Relaxed structures from a DFT study of gaseous Zn(SMe)2; name: bis(methanethiolato)zinc

They can include metastable forms and fragments. An ion may have rearranged or come apart. Learned potentials proposed many of the starting structures.

The neutral form of Zn(SMe)2 (2 C, 6 H, 2 S and 1 Zn atoms, singlet), relaxed in ωB97X-D3(BJ):
11
pbc="F F F"
Zn -0.698 -0.766 0.132
C 1.893 -1.665 -1.28
S 0.896 -2.214 0.148
H 1.325 -1.717 -2.209
H 2.276 -0.655 -1.139
H 2.739 -2.348 -1.353
C -1.62 1.964 1.229
S -2.29 0.683 0.113
H -1.447 1.573 2.231
H -0.7 2.396 0.838
H -2.372 2.75 1.29

The cation of Zn(SMe)2 (2 C, 6 H, 2 S and 1 Zn atoms, charge +1, doublet), relaxed in ωB97X-D3(BJ):
11
pbc="F F F"
Zn -0.038 -0.1 -0.005
C -2.362 2.083 0.106
S -2.274 0.297 0.153
H -3.41 2.375 0.089
H -1.832 2.462 -0.772
H -1.872 2.476 1.004
C 2.36 -2.07 -0.109
S 2.063 -0.266 -0.162
H 3.44 -2.181 -0.192
H 2.035 -2.499 0.837
H 1.889 -2.576 -0.949

The anion of Zn(SMe)2 (2 C, 6 H, 2 S and 1 Zn atoms, charge -1, doublet), relaxed in ωB97X-D3(BJ):
11
pbc="F F F"
Zn 0.887 1.233 -0.39
C 2.128 -1.612 0.5
S 0.456 -0.928 0.287
H 2.047 -2.657 0.811
H 2.695 -1.571 -0.432
H 2.685 -1.066 1.264
C -2.271 1.224 -0.379
S -1.005 2.479 -0.759
H -2.17 0.862 0.645
H -2.188 0.367 -1.05
H -3.264 1.668 -0.498
